Relaxed surfaces of K2Zn3Se4 (Ibam)

Miller indices refer to the conventional cell with roughly a = 5.9 Å, b = 11.5 Å, c = 13.6 Å. A slab's termination, or an adsorbate's site, needn't be the most stable one. Unless it was free, the lattice is the bulk crystal's, which may come from another functional.

A (001) slab (8 K, 16 Se and 12 Zn atoms), relaxed in r2SCAN:
36
Lattice="5.9053 0 0 0 11.4045 0 0 0 29.3447" pbc="T T F"
K 4.63 4.424 8.429
K 4.228 10.126 8.429
Se 4.629 1.538 9.783
Se 1.648 4.205 9.771
Se 4.229 7.24 9.783
Se 1.305 9.907 9.771
Zn 0.057 0.028 11.227
Zn 2.95 2.563 11.187
Zn 2.895 5.731 11.227
Zn 0.003 8.265 11.187
Zn 0.065 3.093 11.273
Zn 2.888 8.795 11.273
Se 4.296 4.225 12.638
Se 4.562 9.927 12.638
Se 1.378 1.484 12.711
Se 1.575 7.186 12.711
K 4.35 1.413 14.641
K 4.508 7.116 14.641
K 1.397 4.289 14.704
K 1.556 9.991 14.704
Se 4.33 4.219 16.634
Se 4.528 9.921 16.634
Se 1.343 1.478 16.707
Se 1.609 7.18 16.707
Zn 3.018 2.61 18.072
Zn 3.01 5.674 18.117
Zn 5.84 8.312 18.072
Zn 5.848 11.376 18.117
Zn 5.902 3.14 18.158
Zn 2.956 8.842 18.158
Se 4.601 1.497 19.574
Se 1.676 4.164 19.561
Se 4.257 7.2 19.574
Se 1.277 9.867 19.561
K 1.677 1.278 20.916
K 1.276 6.98 20.916

A (001) slab (8 K, 16 Se and 12 Zn atoms), relaxed in r2SCAN with the first 14 atoms held:
36
Lattice="5.9053 0 0 0 11.4045 0 0 0 27.3488" pbc="T T F"
K 1.57 1.411 12.676
K 4.523 4.291 12.676
K 1.383 7.113 12.676
K 4.335 9.994 12.676
Se 4.568 1.49 14.672
Se 1.615 4.212 14.672
Se 4.29 7.192 14.672
Se 1.337 9.915 14.672
Zn 0 0 16.123
Zn 2.953 2.591 16.123
Zn 0 3.111 16.123
Zn 2.953 5.702 16.123
Zn 0 8.293 16.123
Zn 2.953 8.814 16.123
Se 1.286 1.498 8.112
Se 4.239 4.204 8.112
Se 1.666 7.201 8.112
Se 4.619 9.906 8.112
Zn 3.05 2.486 9.365
Zn 0.097 3.216 9.365
Zn 5.808 8.188 9.365
Zn 2.856 8.918 9.365
Zn 0 0 9.524
Zn 2.953 5.702 9.524
Se 4.524 1.459 11.023
Se 1.571 4.243 11.023
Se 4.334 7.161 11.023
Se 1.382 9.946 11.023
Se 1.361 1.478 17.667
Se 4.313 4.224 17.667
Se 1.592 7.18 17.667
Se 4.545 9.926 17.667
K 4.343 1.387 19.176
K 1.39 4.316 19.176
K 4.515 7.089 19.176
K 1.563 10.018 19.176

A (123) slab (16 K, 32 Se and 24 Zn atoms), relaxed in r2SCAN:
72
Lattice="9.4201 0 0 -3.2016 16.1029 0 0 0 26.5495" pbc="T T F"
Zn -0.614 10.631 8.217
Se 1.788 10.991 8.233
Zn -1.249 14.737 8.309
Se 1.107 15.001 8.395
Se 0.2 0.146 8.521
Zn 1.15 2.3 8.458
Se 3.409 3.152 8.498
Se 2.844 7.152 8.641
K 6.535 1.676 8.722
Se -2.007 12.478 8.747
K 4.204 13.701 8.749
Se -0.376 4.115 8.8
K 5.904 5.736 8.836
Se -1.206 8.468 8.858
K 5.005 9.752 8.917
Zn 1.828 5.019 9.206
Zn 1.198 8.802 9.402
Zn 0.761 12.767 9.481
Zn 1.148 15.432 10.811
Zn 3.671 3.191 10.946
Zn 3.101 7.029 11.123
Se 3.598 15.743 11.414
Se 6.063 3.587 11.516
K -0.881 6.305 11.599
Se 4.572 11.848 11.632
Se 5.339 7.903 11.658
K -0.203 2.342 11.783
K -1.679 10.435 11.791
Se 2.185 4.912 11.868
Se 1.458 8.869 11.893
Se 0.615 13.166 11.861
K -2.574 14.554 11.857
Se 3.123 1.016 12.044
Zn 3.678 9.695 12.389
Zn 2.99 13.577 12.456
Zn 5.569 1.359 12.646
Zn 6.221 4.029 13.903
Zn 5.599 7.914 14.093
Zn 4.912 11.796 14.161
Se -0.752 4.372 14.505
Se 0.186 0.476 14.681
K 1.743 6.937 14.692
Se -1.446 8.325 14.689
Se -2.289 12.622 14.657
K 2.574 3.046 14.767
K 0.848 11.056 14.758
Se 4.017 9.643 14.917
Se 3.251 13.588 14.892
Se 5.728 1.801 15.034
K 0.05 15.186 14.95
Se 4.992 5.748 15.136
Zn 5.488 14.461 15.427
Zn 8.119 2.197 15.603
Zn 7.442 6.058 15.739
Zn -1.591 8.724 17.069
Zn -2.029 12.689 17.148
Zn 0.543 0.369 17.343
K 3.584 11.739 17.632
Se 2.746 1.273 17.749
Se 0.375 13.023 17.692
K 2.685 15.755 17.713
K 5.256 3.712 17.828
K 4.385 7.79 17.8
Se 1.176 9.013 17.803
Se 5.745 14.338 17.909
Se 2.171 5.242 18.029
Se 8.381 2.236 18.052
Zn 1.221 3.088 18.091
Se 7.482 6.49 18.155
Zn 0.418 6.754 18.24
Se 6.801 10.499 18.317
Zn -0.217 10.86 18.333

A (112) slab (12 K, 24 Se and 18 Zn atoms), relaxed in r2SCAN:
54
Lattice="9.4201 0 0 4.3676 11.8071 0 0 0 28.0801" pbc="T T F"
Se 4.532 1.898 8.102
Zn 4.752 4.187 8.437
Se 6.858 5.478 8.397
K 10.077 3.652 8.466
Se 3.087 5.848 9.042
Zn 5.11 7.07 9.153
K 9.214 7.851 9.338
Zn 6.229 1.159 9.571
Se 5.783 9.294 9.559
Se 11.165 10.682 9.9
K 7.895 11.521 10.514
Zn 4.034 10.788 10.597
Se 0.731 1.243 10.663
Zn 7.007 4.905 10.747
Se 6.431 2.626 11.49
Se 9.441 5.101 11.509
K 3.223 3.723 11.695
Zn 6.185 8.658 11.938
Zn 8.813 2.766 12.062
Se 5.694 6.266 12.381
K 11.82 7.487 12.414
Se 8.584 8.86 12.578
Zn 1.08 0.478 13.049
Zn 8.111 6.416 13.075
Se 4.521 10.04 13.113
K 10.855 11.44 13.289
Se 3.364 1.076 13.674
Se 9.092 2.099 14.406
K 5.969 3.543 14.792
Zn 1.956 2.697 15.031
Se 2.883 4.942 14.967
Zn 8.713 8.567 15.005
Se 8.24 6.123 15.502
K 5.004 7.495 15.667
Se 11.13 8.716 15.699
Zn 3.643 0.409 16.018
Zn 10.639 6.324 16.142
K 4.181 11.259 16.385
Se 6.025 0.549 16.59
Se 7.383 9.881 16.571
Zn 9.817 10.077 17.333
Se 2.305 1.932 17.417
Zn 3.37 4.194 17.483
K 8.929 3.462 17.566
Se 5.659 4.301 18.18
Zn 6.228 2.016 18.509
Se 11.041 5.688 18.522
K 7.61 7.131 18.742
Zn 11.714 7.912 18.927
Se 4.317 9.134 19.038
Zn 12.072 10.795 19.643
K 6.747 11.33 19.614
Se 9.966 9.504 19.683
Se 7.925 1.277 19.978

A (010) slab (8 K, 16 Se and 12 Zn atoms), relaxed in r2SCAN:
36
Lattice="5.9053 0 0 0 13.7847 0 0 0 26.4439" pbc="T T F"
K 4.42 0 8.78
K 1.485 6.892 8.78
Se 1.475 1.905 9.045
Se 4.43 4.987 9.045
Se 4.43 8.798 9.045
Se 1.475 11.879 9.045
Zn 0 3.446 10.054
Zn 2.953 3.446 10.055
Zn 0 10.339 10.054
Zn 2.953 10.339 10.055
K 1.472 0 11.752
Se 4.429 2.026 11.82
Se 1.476 4.866 11.82
K 4.434 6.892 11.752
Se 1.476 8.918 11.82
Se 4.429 11.759 11.82
Zn 0 3.446 13.22
Zn 2.953 3.446 13.224
Zn 0 10.339 13.22
Zn 2.953 10.339 13.224
Se 1.476 2.026 14.624
Se 4.429 4.866 14.624
Se 4.429 8.918 14.624
Se 1.476 11.759 14.624
K 4.424 0 14.692
K 1.481 6.892 14.692
Zn 0 3.446 16.389
Zn 2.953 3.446 16.39
Zn 0 10.339 16.389
Zn 2.953 10.339 16.39
Se 4.428 1.905 17.399
Se 1.477 4.987 17.399
Se 1.477 8.798 17.399
Se 4.428 11.879 17.399
K 1.467 0 17.664
K 4.438 6.892 17.664
